Relaxed structures from a DFT study of the bcc W(110) / about 10 Å of melt-quenched TaN / bcc W(110) junction

They can include metastable forms and reference structures, such as a clean host or a free molecule. Learned potentials proposed many of the starting structures, and made any amorphous part.

The stack (N36Ta36W120), relaxed in r2SCAN under constraints:
192
Lattice="8.9633 0 0 -4.4816 9.507 0 0 0 44" pbc="T T F"
W 2.241 0 6.5
W 6.722 0 6.5
W 0 1.584 6.5
W 4.482 1.584 6.5
W 2.241 3.169 6.5
W 6.722 3.169 6.5
W 0 4.753 6.5
W 4.482 4.753 6.5
W -2.241 6.338 6.5
W 2.241 6.338 6.5
W 0 7.922 6.5
W 4.482 7.922 6.5
W 0 0 8.741
W 4.482 0 8.741
W 2.241 1.584 8.741
W 6.722 1.584 8.741
W 0 3.169 8.741
W 4.482 3.169 8.741
W -2.241 4.753 8.741
W 2.241 4.753 8.741
W 0 6.338 8.741
W 4.482 6.338 8.741
W -2.241 7.922 8.741
W 2.241 7.922 8.741
W 0.001 1.582 10.981
W 4.477 1.583 10.985
W 2.242 3.174 10.98
W 6.72 3.169 10.985
W -0.002 4.759 10.988
W 4.485 4.757 10.98
W -2.24 6.337 10.986
W 2.236 6.347 10.993
W -0.001 7.924 10.998
W 4.479 7.923 10.992
W -2.241 9.501 10.985
W 2.245 9.503 10.987
W 2.232 1.584 13.204
W 6.722 1.564 13.215
W -0.009 3.182 13.211
W 4.488 3.168 13.223
W 2.253 4.757 13.201
W 6.716 4.759 13.222
W 4.479 6.332 13.235
W -2.244 7.895 13.227
W 0.037 9.491 13.221
W 4.475 9.496 13.215
W 0 6.355 13.251
W 2.238 7.921 13.257
W -2.13 9.449 15.312
W 6.838 3.111 15.433
W 2.137 3.214 15.418
W 0.056 4.77 15.389
W 0.039 1.56 15.475
W 4.398 1.678 15.453
W 4.42 4.755 15.476
W 2.279 6.348 15.498
W 4.48 7.979 15.484
W 6.683 0.074 15.557
W -2.306 6.232 15.56
W -0.029 7.923 15.599
N 6.037 1.776 16.74
N -3.467 9.417 16.81
N 3.688 3.159 16.881
N -1.435 4.521 16.894
Ta 2.168 1.487 17.646
Ta 5.66 3.842 17.868
Ta 4.734 6.749 17.903
Ta 1.768 7.431 17.904
N -0.25 8.06 17.933
Ta 8.407 0.215 17.996
Ta 4.953 0.521 17.97
Ta 0.016 3.329 17.951
Ta 2.649 4.651 17.959
Ta -1.19 6.239 18.125
N 0.845 5.5 18.646
N 8.062 1.804 19.063
N 4.292 4.994 19.084
N 3.355 7.947 19.139
N 5.218 2.247 19.189
N -2.582 7.388 19.23
N 1.825 2.761 19.306
Ta -0.889 8.476 20.097
Ta 3.559 1.957 20.18
Ta 7.003 3.04 20.216
Ta 5.867 5.563 20.33
Ta 2.019 9.116 20.425
Ta 4.964 8.267 20.483
Ta 0.529 1.699 20.611
Ta 0.164 5.41 20.629
N 0.708 7.512 21.073
N 4.293 0.465 21.45
N 6.88 1.323 21.424
N -0.315 3.538 21.495
N 5.589 3.791 21.56
N 1.998 5.094 21.583
N -1.48 5.944 21.775
N 4.605 6.543 21.785
Ta 2.563 7.041 22.093
N 3.18 2.674 22.204
Ta 3.965 4.593 22.51
Ta 2.481 0.618 22.717
Ta 5.251 1.932 22.715
N 0.632 1.579 22.886
Ta 1.22 3.619 22.913
Ta 7.85 0.332 22.957
Ta -1.773 4.229 23.009
Ta -2.517 7.153 22.98
Ta 0.324 8.511 22.965
N 3.34 7.958 23.736
N 7.003 2.119 23.872
N -0.628 7.252 24.13
N 4.214 0.776 24.219
N 4.921 3.677 24.164
N -0.152 4.493 24.211
N 2.542 5.164 24.231
N -2.766 8.973 24.252
N 5.629 6.386 24.738
Ta 0.814 1.322 25.061
Ta 1.815 7.047 25.073
Ta 6.181 0.575 25.245
Ta 4.6 8.095 25.325
Ta -1.335 5.875 25.436
Ta 4.171 5.218 25.508
Ta 3.734 2.273 25.645
Ta 6.674 3.223 25.607
Ta -0.991 8.762 25.634
Ta 1.331 4.098 25.66
N -0.167 2.6 26.389
N 2.686 8.575 26.381
N 2.251 0.843 26.529
N 0.342 7.237 26.594
N 4.989 3.748 26.732
W 7.953 0.765 27.654
W 1.266 5.637 27.832
W 3.621 7.131 27.8
W -3.164 8.82 27.836
W 1.372 2.34 27.895
W -0.833 3.931 27.906
W 5.815 5.455 27.95
W 1.24 8.684 27.924
W 5.77 2.28 27.989
W 3.65 0.777 28.068
W 3.433 3.967 28.053
W -1.1 7.139 28.054
W 1.284 0.778 30.134
W -0.93 2.35 30.126
W 3.541 8.715 30.092
W 5.815 0.769 30.21
W 3.541 2.374 30.212
W 1.273 3.961 30.172
W 5.792 3.956 30.18
W -0.938 5.54 30.19
W 3.506 5.559 30.156
W -3.233 7.115 30.153
W 1.293 7.126 30.154
W -0.96 8.7 30.22
W 3.523 0.781 32.421
W 8.029 0.778 32.395
W 1.287 2.365 32.401
W 5.781 2.363 32.414
W -0.953 3.945 32.406
W 3.537 3.96 32.411
W 1.295 5.538 32.41
W 5.769 5.54 32.402
W -0.95 7.115 32.413
W 3.524 7.126 32.4
W -3.201 8.703 32.398
W 1.299 8.701 32.404
W 1.291 0.782 34.653
W 5.772 0.782 34.653
W -0.95 2.366 34.653
W 3.531 2.366 34.653
W 1.291 3.951 34.653
W 5.772 3.951 34.653
W -0.95 5.535 34.653
W 3.531 5.535 34.653
W -3.191 7.12 34.653
W 1.291 7.12 34.653
W -0.95 8.704 34.653
W 3.531 8.704 34.653
W 3.531 0.782 36.893
W 8.013 0.782 36.893
W 1.291 2.366 36.893
W 5.772 2.366 36.893
W -0.95 3.951 36.893
W 3.531 3.951 36.893
W 1.291 5.535 36.893
W 5.772 5.535 36.893
W -0.95 7.12 36.893
W 3.531 7.12 36.893
W -3.191 8.704 36.893
W 1.291 8.704 36.893

The stack (N36Ta36W120), relaxed in r2SCAN under constraints:
192
Lattice="8.9633 0 0 -4.4816 9.507 0 0 0 44" pbc="T T F"
W 2.241 0 6.5
W 6.722 0 6.5
W 0 1.584 6.5
W 4.482 1.584 6.5
W 2.241 3.169 6.5
W 6.722 3.169 6.5
W 0 4.753 6.5
W 4.482 4.753 6.5
W -2.241 6.338 6.5
W 2.241 6.338 6.5
W 0 7.922 6.5
W 4.482 7.922 6.5
W 0 0 8.741
W 4.482 0 8.741
W 2.241 1.584 8.741
W 6.722 1.584 8.741
W 0 3.169 8.741
W 4.482 3.169 8.741
W -2.241 4.753 8.741
W 2.241 4.753 8.741
W 0 6.338 8.741
W 4.482 6.338 8.741
W -2.241 7.922 8.741
W 2.241 7.922 8.741
W 2.252 0.001 10.983
W 0.003 1.584 10.985
W 4.486 1.581 11
W 2.241 3.166 10.99
W 6.722 3.168 10.983
W 4.486 4.748 10.992
W -0.007 4.752 10.991
W -2.239 6.339 10.991
W 2.236 6.333 10.982
W -0.005 7.922 10.99
W 4.479 7.92 10.975
W 2.233 9.504 10.978
W 0.001 0.003 13.166
W 4.485 0.002 13.25
W 2.26 1.597 13.233
W 6.726 1.585 13.237
W 0.001 3.161 13.211
W 4.488 3.157 13.222
W 2.232 4.74 13.229
W 0.004 6.341 13.237
W 4.472 6.33 13.184
W -2.243 7.919 13.221
W 2.219 7.921 13.203
W -2.226 4.757 13.266
W 2.246 0.016 15.429
W 6.774 0.009 15.413
W 6.648 3.15 15.431
W 2.162 6.345 15.413
W 4.417 7.872 15.366
W 0.055 1.567 15.458
W 2.344 3.168 15.47
W 0.031 4.632 15.536
W 4.489 4.788 15.484
W -2.205 6.352 15.464
W 4.518 1.566 15.572
W 0.006 7.927 15.563
N 5.199 6.547 16.699
N -0.702 3.023 16.769
N -1.16 5.575 17.014
Ta -4.064 9.154 17.719
Ta 7.041 1.688 17.82
Ta 3.549 6.074 17.819
Ta -1.143 9.491 17.843
N 4.971 1.179 17.871
Ta 0.75 5.805 17.947
N -0.072 7.768 17.859
Ta 1.865 8.459 17.916
Ta 1.024 2.774 17.994
Ta 4.236 3.273 17.997
N 2.427 4.271 18.189
Ta -1.969 4.645 18.561
N 4.911 5.024 18.905
N -0.082 1.268 19.03
N 3.682 7.892 18.976
N -2.462 8.567 19.113
N -0.052 4.246 19.198
N 6.128 2.922 19.346
Ta 5.045 1.177 20.027
N 1.255 8.71 20.104
N -2.107 5.952 20.171
Ta -0.749 7.774 20.214
Ta 7.743 0.163 20.295
Ta 1.841 0.925 20.311
Ta 5.319 7.415 20.317
Ta 2.149 6.927 20.502
Ta 1.161 4.165 20.829
Ta 5.227 4.388 20.832
N 0.353 6.331 21.315
N -0.927 9.494 21.395
N 2.118 2.558 21.545
N 3.597 7.955 21.539
N 4.927 2.493 21.699
N 2.873 5.183 21.673
N 8.229 1.278 21.882
Ta -1.572 5.605 22.263
N -0.093 3.962 22.483
Ta 6.897 2.738 22.721
Ta -2.29 8.503 22.748
Ta 4.332 6.432 22.881
Ta 3.506 3.571 22.975
Ta 4.457 0.875 23.057
Ta 0.851 1.853 23.051
Ta 1.178 5.877 23.223
Ta 3.56 9.074 23.224
N 6.277 0.355 23.696
N -2.755 6.562 23.875
N 2.546 7.272 23.884
N -0.584 8.416 23.928
N 2.923 1.832 24.02
N 5.325 2.848 24.133
N 0.941 0.08 24.181
N -0.989 2.169 24.422
N 1.884 4.475 24.458
Ta -0.145 4.015 24.857
Ta 5.602 4.725 24.933
Ta 1.172 8.312 25.044
Ta -1.177 6.647 25.265
Ta 2.935 0.144 25.472
Ta 6.209 1.571 25.529
Ta 5.11 7.893 25.459
Ta 2.996 5.941 25.558
Ta 2.704 3.027 25.7
Ta 0.33 1.401 25.854
N 4.23 1.596 26.504
N 4.186 4.463 26.482
N -0.19 5.06 26.547
N -0.291 8.11 26.527
N 3.581 9.367 26.486
W 5.062 0.024 27.789
W 5.103 3.12 27.829
W 5.114 6.226 27.798
W 0.684 6.393 27.797
W 2.902 7.906 27.762
W 0.572 3.231 27.873
W -1.7 4.698 27.865
W 7.354 1.475 27.998
W -1.742 7.864 27.973
W -3.812 9.413 28.031
W 2.743 1.568 28.052
W 2.803 4.751 28.06
W 7.301 3.15 30.138
W 0.568 4.749 30.134
W 5.066 4.717 30.148
W -1.657 6.288 30.11
W 0.592 7.901 30.122
W 2.814 9.45 30.15
W 5.072 1.547 30.154
W 0.573 1.568 30.198
W 2.819 3.137 30.182
W 2.822 6.322 30.157
W 5.041 7.86 30.166
W -1.638 9.46 30.168
W 2.816 1.549 32.402
W 7.295 1.548 32.392
W 0.573 3.142 32.392
W 5.059 3.133 32.385
W -1.665 4.714 32.388
W 2.813 4.731 32.397
W 0.572 6.306 32.379
W 5.066 6.298 32.387
W -1.668 7.883 32.39
W 2.813 7.891 32.395
W -3.907 9.469 32.388
W 0.577 9.468 32.389
W 0.574 1.548 34.635
W 5.056 1.548 34.635
W 2.815 3.132 34.635
W 7.297 3.132 34.635
W 0.574 4.717 34.635
W 5.056 4.717 34.635
W -1.667 6.301 34.635
W 2.815 6.301 34.635
W 0.574 7.886 34.635
W 5.056 7.886 34.635
W -1.667 9.47 34.635
W 2.815 9.47 34.635
W 2.815 1.548 36.876
W 7.297 1.548 36.876
W 0.574 3.132 36.876
W 5.056 3.132 36.876
W -1.667 4.717 36.876
W 2.815 4.717 36.876
W 0.574 6.301 36.876
W 5.056 6.301 36.876
W -1.667 7.886 36.876
W 2.815 7.886 36.876
W -3.907 9.47 36.876
W 0.574 9.47 36.876

The stack (N36Ta36W120), relaxed in r2SCAN under constraints:
192
Lattice="8.9633 0 0 -4.4816 9.507 0 0 0 44" pbc="T T F"
W 2.241 0 6.5
W 6.722 0 6.5
W 0 1.584 6.5
W 4.482 1.584 6.5
W 2.241 3.169 6.5
W 6.722 3.169 6.5
W 0 4.753 6.5
W 4.482 4.753 6.5
W -2.241 6.338 6.5
W 2.241 6.338 6.5
W 0 7.922 6.5
W 4.482 7.922 6.5
W 0 0 8.741
W 4.482 0 8.741
W 2.241 1.584 8.741
W 6.722 1.584 8.741
W 0 3.169 8.741
W 4.482 3.169 8.741
W -2.241 4.753 8.741
W 2.241 4.753 8.741
W 0 6.338 8.741
W 4.482 6.338 8.741
W -2.241 7.922 8.741
W 2.241 7.922 8.741
W 0.008 1.589 10.964
W 4.472 1.582 10.98
W 2.241 3.176 10.993
W 6.721 3.178 10.986
W -0.003 4.771 10.992
W 4.485 4.751 10.993
W -2.237 6.341 11.009
W 2.236 6.334 10.988
W -0.004 7.919 10.999
W 4.486 7.909 10.975
W -2.232 9.501 10.985
W 2.238 9.501 10.978
W 6.689 1.582 13.142
W 2.252 1.584 13.212
W -0.008 3.206 13.194
W 4.477 3.173 13.235
W 4.48 6.325 13.248
W 2.241 7.898 13.199
W -4.456 9.488 13.155
W -0.014 9.496 13.246
W 2.247 4.766 13.255
W 6.714 4.756 13.263
W 0.008 6.344 13.295
W -2.22 7.905 13.263
W -0.091 1.585 15.224
W 2.263 9.438 15.317
W 4.545 7.916 15.385
W 2.266 0.051 15.521
W 4.553 1.673 15.481
W 6.768 3.134 15.454
W 2.151 3.207 15.455
W 0.022 4.783 15.497
W 4.457 4.754 15.547
W -2.259 6.351 15.611
W -0.04 7.936 15.588
W 2.248 6.368 15.653
N 1.329 1.583 16.708
N 3.732 3.112 16.849
N 2.943 8.105 16.983
N -1.5 4.144 17.072
Ta 0.007 0.062 17.58
Ta 5.684 0.269 17.682
Ta 0.138 2.973 17.756
Ta 4.646 6.615 17.82
Ta 3.029 1.4 18.019
Ta 5.526 3.665 17.96
Ta 2.625 4.45 18.137
Ta -1.552 8.249 18.078
Ta 1.407 6.989 18.207
Ta -1.22 5.545 18.514
N 0.729 4.963 18.795
N 5.014 1.877 18.896
N -3.694 8.317 19.03
N 5.854 5.41 19.198
N 1.833 2.652 19.264
N 3.157 6.176 19.358
N 1.914 8.786 19.37
N -0.727 7.164 19.787
N 2.943 0.305 20.025
Ta 0.824 0.878 20.07
Ta 6.74 1.353 20.119
Ta 3.668 2.312 20.607
Ta -2.804 7.328 20.599
Ta 0.257 8.799 20.604
Ta 0.731 3.841 20.656
Ta 4.451 5.107 20.668
Ta 3.256 7.876 20.688
N -0.542 2.144 21.157
N 5.496 2.974 21.368
N 2.801 4.191 21.622
N 1.538 7.108 21.635
N -3.926 8.772 21.649
N 6.477 0.147 21.832
N -2.612 5.618 21.788
Ta -0.441 6.248 21.771
Ta 7.211 3.691 22.191
Ta 2.534 0.101 22.293
N 0.321 4.296 22.683
Ta 8.214 0.633 22.945
Ta 2.681 6.048 23.006
Ta 5.134 1.608 23.104
Ta 2.011 3.065 23.206
Ta 0.892 8.428 23.282
N 1.171 1.266 23.41
N 7.149 2.182 23.625
Ta -2.499 6.265 23.717
N -0.337 6.751 23.814
N 4.461 5.891 23.942
N 3.66 0.179 23.998
N 3.795 2.962 24.31
N -2.071 4.495 24.399
N 2.38 7.433 24.409
N -2.781 7.942 24.73
Ta -0.013 4.913 24.783
N 3.918 9.47 24.83
Ta 1.427 0.372 25.256
Ta 4.887 4.335 25.324
Ta 4.24 7.432 25.383
Ta -0.695 7.911 25.493
Ta 4.305 1.328 25.723
Ta 7.034 2.739 25.659
Ta 2.052 9.127 25.769
Ta 2.186 3.193 25.937
N 0.801 1.66 26.693
N -0.797 4.328 26.654
N 3.532 4.593 26.748
N -1.524 9.388 26.74
N 0.854 7.72 26.802
W -0.042 6.061 27.716
W 4.487 6.13 27.93
W -0.044 2.963 28.01
W 4.502 3.001 28.035
W -2.349 7.788 27.987
W 4.413 9.396 27.958
W 2.326 1.372 28.129
W 6.641 1.361 28.075
W 6.638 4.531 28.058
W 2.367 7.697 28.141
W 0.051 9.234 28.139
W 2.161 4.612 28.213
W -2.249 6.147 30.22
W -0.007 1.373 30.284
W 4.476 1.387 30.321
W 2.224 2.97 30.317
W 6.715 2.98 30.279
W -0.041 4.569 30.295
W 4.466 4.559 30.305
W 2.225 6.151 30.322
W -0.011 7.692 30.289
W 4.494 7.734 30.28
W -2.257 9.285 30.269
W 2.243 9.308 30.305
W 2.227 1.38 32.538
W 6.715 1.388 32.537
W -0.016 2.969 32.527
W 4.478 2.972 32.529
W 2.227 4.556 32.54
W 6.707 4.557 32.518
W -0.016 6.133 32.529
W 4.479 6.141 32.519
W -2.249 7.715 32.524
W 2.232 7.725 32.536
W -0.016 9.303 32.523
W 4.475 9.308 32.522
W -0.012 1.384 34.775
W 4.47 1.384 34.775
W 2.229 2.969 34.775
W 6.711 2.969 34.775
W -0.012 4.553 34.775
W 4.47 4.553 34.775
W -2.253 6.138 34.775
W 2.229 6.138 34.775
W -0.012 7.722 34.775
W 4.47 7.722 34.775
W -2.253 9.307 34.775
W 2.229 9.307 34.775
W 2.229 1.384 37.015
W 6.711 1.384 37.015
W -0.012 2.969 37.015
W 4.47 2.969 37.015
W 2.229 4.553 37.015
W 6.711 4.553 37.015
W -0.012 6.138 37.015
W 4.47 6.138 37.015
W -2.253 7.722 37.015
W 2.229 7.722 37.015
W -0.012 9.307 37.015
W 4.47 9.307 37.015

One of the parted halves (N9Ta9W60), relaxed in r2SCAN with the first 24 atoms held:
78
Lattice="8.9633 0 0 -4.4816 9.507 0 0 0 44" pbc="T T F"
W 2.241 0 6.5
W 6.722 0 6.5
W 0 1.584 6.5
W 4.482 1.584 6.5
W 2.241 3.169 6.5
W 6.722 3.169 6.5
W 0 4.753 6.5
W 4.482 4.753 6.5
W -2.241 6.338 6.5
W 2.241 6.338 6.5
W 0 7.922 6.5
W 4.482 7.922 6.5
W 0 0 8.741
W 4.482 0 8.741
W 2.241 1.584 8.741
W 6.722 1.584 8.741
W 0 3.169 8.741
W 4.482 3.169 8.741
W -2.241 4.753 8.741
W 2.241 4.753 8.741
W 0 6.338 8.741
W 4.482 6.338 8.741
W -2.241 7.922 8.741
W 2.241 7.922 8.741
W -0.002 1.581 10.983
W 4.478 1.582 10.979
W 2.237 3.173 10.98
W 6.719 3.167 10.984
W -0.005 4.761 10.989
W 4.486 4.762 10.976
W -2.237 6.34 10.988
W 2.235 6.345 10.995
W 0.006 7.922 10.99
W 4.48 7.921 11
W -2.239 9.496 10.986
W 2.249 9.499 10.988
W 2.219 1.569 13.189
W 6.726 1.567 13.209
W -0.024 3.172 13.206
W 4.481 3.184 13.193
W 2.247 4.771 13.192
W 6.715 4.758 13.226
W 4.478 6.34 13.236
W -2.226 7.894 13.232
W 0.034 9.492 13.22
W 4.481 9.484 13.239
W 0.007 6.349 13.258
W 2.246 7.929 13.275
W 4.386 1.664 15.34
W 2.121 3.198 15.367
W 0.041 4.781 15.419
W -2.127 9.432 15.37
W 0.026 1.54 15.47
W 6.791 3.128 15.477
W 4.44 4.716 15.47
W -2.294 6.237 15.523
W 2.305 6.321 15.508
W 4.546 7.963 15.525
W 6.759 0.093 15.622
W -0.001 7.927 15.591
N 5.911 1.704 16.724
N 3.63 3.206 16.831
N -3.481 9.501 16.845
N -1.617 4.493 16.955
Ta 2.223 1.642 17.538
Ta 4.728 0.378 17.711
Ta 2.164 7.692 17.718
Ta -0.19 3.201 17.883
Ta 5.326 3.483 17.894
Ta 2.424 4.653 17.94
Ta -0.637 6.103 17.861
N 0.129 7.916 17.915
Ta 4.811 6.519 18.002
Ta 8.485 0.348 18.151
N 0.629 4.892 18.809
N 7.677 1.995 18.871
N 4.271 4.856 18.905
N 3.847 7.989 18.882

One of the parted halves (N27Ta27W60), relaxed in r2SCAN with the first 24 atoms held:
114
Lattice="8.9633 0 0 -4.4816 9.507 0 0 0 44" pbc="T T F"
W 1.291 0.782 34.653
W 5.772 0.782 34.653
W -0.95 2.366 34.653
W 3.531 2.366 34.653
W 1.291 3.951 34.653
W 5.772 3.951 34.653
W -0.95 5.535 34.653
W 3.531 5.535 34.653
W -3.191 7.12 34.653
W 1.291 7.12 34.653
W -0.95 8.704 34.653
W 3.531 8.704 34.653
W 3.531 0.782 36.893
W 8.013 0.782 36.893
W 1.291 2.366 36.893
W 5.772 2.366 36.893
W -0.95 3.951 36.893
W 3.531 3.951 36.893
W 1.291 5.535 36.893
W 5.772 5.535 36.893
W -0.95 7.12 36.893
W 3.531 7.12 36.893
W -3.191 8.704 36.893
W 1.291 8.704 36.893
N 5.253 1.897 19.149
N 1.77 2.157 19.109
N -2.76 7.701 19.467
Ta 6.506 3.13 19.895
Ta 3.422 1.804 20.003
Ta 0.346 1.917 20.295
Ta 6.194 0.209 20.431
Ta -1.153 8.428 20.422
Ta -2.798 5.994 20.549
Ta 4.833 8.551 20.625
N 0.758 7.748 20.773
N -0.192 3.726 20.931
Ta 0.061 5.774 21.204
N 6.945 1.866 21.42
N 4.466 6.704 21.418
N 4.278 0.559 21.525
N 5.537 3.975 21.461
N 2.112 5.292 21.59
Ta 2.519 7.304 21.78
N 3.094 2.735 22.054
N -1.617 5.596 22.26
Ta 2.057 0.777 22.428
Ta 3.942 4.902 22.518
Ta -1.418 3.576 22.645
Ta 5.073 2.135 22.722
Ta 7.805 0.495 22.853
Ta 1.389 3.722 22.868
Ta -2.456 7.324 23.006
Ta 0.375 8.695 22.961
N 0.389 1.879 23.173
N 2.64 8.173 23.646
N 6.817 1.993 23.957
N 4.998 6.412 24.03
N 4.704 3.647 24.19
N 2.333 5.144 24.236
N -0.629 7.274 24.173
N -2.797 9.051 24.206
N 4.267 0.802 24.31
N -0.583 4.251 24.41
Ta 0.788 1.247 25.148
Ta 1.665 6.976 25.145
Ta 4.373 8.118 25.105
Ta 6.178 0.569 25.325
Ta 4.053 5.238 25.438
Ta 6.643 3.366 25.516
Ta -0.949 5.855 25.632
Ta -1.048 8.816 25.61
Ta 3.713 2.323 25.651
Ta 1.239 4.064 25.693
N 2.656 8.526 26.362
N -0.194 2.517 26.482
N 2.245 0.865 26.574
N 0.276 7.3 26.643
N 4.967 3.807 26.696
W 7.959 0.798 27.714
W 3.629 7.139 27.712
W -3.189 8.782 27.76
W 1.374 2.322 27.937
W 5.775 2.288 27.924
W -0.862 3.909 27.927
W 5.806 5.468 27.875
W 1.294 5.589 27.888
W 1.242 8.682 27.937
W 3.649 0.771 28.075
W 3.436 3.978 28.057
W -1.098 7.162 28.108
W 1.284 0.77 30.137
W -0.935 2.345 30.135
W -3.239 7.119 30.138
W 3.537 8.704 30.083
W 5.812 0.777 30.202
W 3.545 2.379 30.211
W 1.27 3.964 30.185
W 5.793 3.959 30.165
W -0.949 5.532 30.204
W 3.524 5.56 30.156
W 1.304 7.126 30.158
W -0.964 8.708 30.234
W 3.526 0.785 32.425
W 8.026 0.775 32.393
W 1.288 2.362 32.402
W 5.783 2.365 32.41
W -0.954 3.943 32.412
W 3.538 3.96 32.41
W 1.298 5.536 32.411
W 5.769 5.537 32.4
W -0.951 7.114 32.416
W 3.529 7.127 32.399
W -3.202 8.698 32.397
W 1.3 8.701 32.402

One of the parted halves (N10Ta9W60), relaxed in r2SCAN with the first 24 atoms held:
79
Lattice="8.9633 0 0 -4.4816 9.507 0 0 0 44" pbc="T T F"
W 2.241 0 6.5
W 6.722 0 6.5
W 0 1.584 6.5
W 4.482 1.584 6.5
W 2.241 3.169 6.5
W 6.722 3.169 6.5
W 0 4.753 6.5
W 4.482 4.753 6.5
W -2.241 6.338 6.5
W 2.241 6.338 6.5
W 0 7.922 6.5
W 4.482 7.922 6.5
W 0 0 8.741
W 4.482 0 8.741
W 2.241 1.584 8.741
W 6.722 1.584 8.741
W 0 3.169 8.741
W 4.482 3.169 8.741
W -2.241 4.753 8.741
W 2.241 4.753 8.741
W 0 6.338 8.741
W 4.482 6.338 8.741
W -2.241 7.922 8.741
W 2.241 7.922 8.741
W 2.249 0.008 10.983
W 0.006 1.581 10.983
W 4.479 1.576 10.994
W 2.238 3.168 10.992
W 6.718 3.156 10.961
W 0.001 4.754 10.987
W 4.477 4.752 10.987
W -2.244 6.348 10.975
W 2.238 6.336 10.994
W 0.004 7.925 10.998
W 4.476 7.923 10.997
W 2.238 9.498 10.983
W 2.253 1.587 13.235
W 6.72 1.573 13.202
W 4.465 3.149 13.201
W -0.003 3.153 13.195
W 2.237 4.752 13.243
W 6.72 4.75 13.186
W 0.015 6.344 13.226
W 4.461 6.345 13.205
W -2.227 7.941 13.23
W -4.473 9.503 13.212
W 2.229 7.917 13.259
W 0.011 9.497 13.273
W 6.6 3.212 15.323
W -2.278 6.31 15.273
W 6.799 0.076 15.417
W 0.049 1.647 15.465
W 2.303 3.103 15.476
W 0.109 4.715 15.508
W 4.411 4.764 15.511
W 2.253 6.396 15.493
W 4.485 7.883 15.482
W -2.241 9.495 15.5
W 4.494 1.54 15.558
W -0.059 7.86 15.687
N -0.835 3.21 16.686
N -0.882 6.15 16.692
N 5.31 6.348 16.776
Ta 6.853 1.834 17.688
Ta -2.274 4.832 17.797
Ta 2.013 8.421 17.751
Ta 0.275 0.028 17.948
Ta 3.386 0.118 17.9
N 4.794 1.512 17.911
Ta 3.858 3.35 17.908
Ta 0.75 3.131 18.015
Ta 0.634 5.961 18.044
Ta 3.765 6.134 18.066
N 0.061 8.051 18.092
N 2.251 4.649 18.455
N 3.725 8.022 18.741
N -0.382 1.606 18.83
N -0.571 4.658 18.883
N 5.059 4.698 18.869

One of the parted halves (N26Ta27W60), relaxed in r2SCAN with the first 24 atoms held:
113
Lattice="8.9633 0 0 -4.4816 9.507 0 0 0 44" pbc="T T F"
W 0.574 1.548 34.635
W 5.056 1.548 34.635
W 2.815 3.132 34.635
W 7.297 3.132 34.635
W 0.574 4.717 34.635
W 5.056 4.717 34.635
W -1.667 6.301 34.635
W 2.815 6.301 34.635
W 0.574 7.886 34.635
W 5.056 7.886 34.635
W -1.667 9.47 34.635
W 2.815 9.47 34.635
W 2.815 1.548 36.876
W 7.297 1.548 36.876
W 0.574 3.132 36.876
W 5.056 3.132 36.876
W -1.667 4.717 36.876
W 2.815 4.717 36.876
W 0.574 6.301 36.876
W 5.056 6.301 36.876
W -1.667 7.886 36.876
W 2.815 7.886 36.876
W -3.907 9.47 36.876
W 0.574 9.47 36.876
N 5.295 2.669 19.073
N -1.832 8.165 19.415
N 1.676 8.602 19.957
Ta 5.191 1.16 20.159
Ta 2.205 0.42 20.303
N 3.002 4.38 20.35
Ta 7.959 0.058 20.379
N 0.85 1.897 20.435
Ta 5.062 4.116 20.371
N -2.478 5.495 20.367
Ta -3.354 7.265 20.386
Ta -0.156 7.783 20.405
Ta 2.668 6.542 20.461
N 0.687 5.949 20.599
Ta 1.089 3.92 20.731
N 3.709 7.919 21.553
N -0.779 9.375 21.624
N 4.944 2.42 21.695
N 7.762 1.147 21.987
Ta -1.913 5.439 22.353
N -0.24 3.923 22.47
Ta 3.143 3.957 22.497
Ta 0.651 1.912 22.737
Ta 6.629 2.804 22.835
Ta 1.024 5.891 22.847
Ta -2.287 8.395 22.888
Ta 4.238 6.49 23.004
Ta 4.265 0.877 23.281
N 2.667 2.147 23.274
Ta 3.39 9.035 23.299
N 2.342 7.222 23.797
N 0.821 0.097 23.981
N 6.146 0.317 23.984
N -2.838 6.561 24.019
N 1.876 4.499 24.217
N -0.642 8.37 24.152
N 5.17 2.793 24.308
N -1.009 2.201 24.412
Ta -0.06 4.019 24.744
Ta 5.524 4.703 25.035
Ta 1.125 8.211 25.126
Ta 2.832 2.777 25.271
Ta -1.245 6.532 25.389
Ta 2.892 5.893 25.47
Ta 5.048 7.868 25.511
Ta 6.27 1.597 25.635
Ta 0.374 1.366 25.733
Ta -1.6 9.445 25.721
N 3.945 4.26 26.318
N 3.604 9.411 26.506
N 4.23 1.517 26.561
N -0.177 4.946 26.554
N -0.254 7.958 26.665
W 5.063 3.131 27.807
W 0.592 3.25 27.791
W -1.764 4.69 27.828
W 5.106 6.293 27.828
W 0.679 6.353 27.805
W 2.905 7.908 27.756
W 0.602 9.495 27.82
W 7.38 1.487 28.024
W 2.736 1.576 28.028
W 2.828 4.733 27.993
W -1.76 7.833 28.041
W -3.823 9.449 28.035
W 7.303 3.152 30.126
W 0.572 4.73 30.12
W 5.058 4.71 30.133
W -1.654 6.277 30.135
W 2.82 6.31 30.148
W 0.599 7.887 30.136
W 5.068 1.546 30.151
W 0.581 1.572 30.191
W 2.818 3.134 30.16
W 5.032 7.861 30.178
W 2.814 9.445 30.163
W -1.642 9.467 30.174
W 2.818 1.553 32.399
W 7.295 1.55 32.389
W 0.572 3.143 32.391
W 5.059 3.135 32.38
W -1.666 4.711 32.388
W 2.814 4.727 32.387
W 0.577 6.301 32.382
W 5.064 6.296 32.39
W -1.666 7.881 32.393
W 2.813 7.888 32.396
W -3.905 9.469 32.39
W 0.578 9.467 32.392
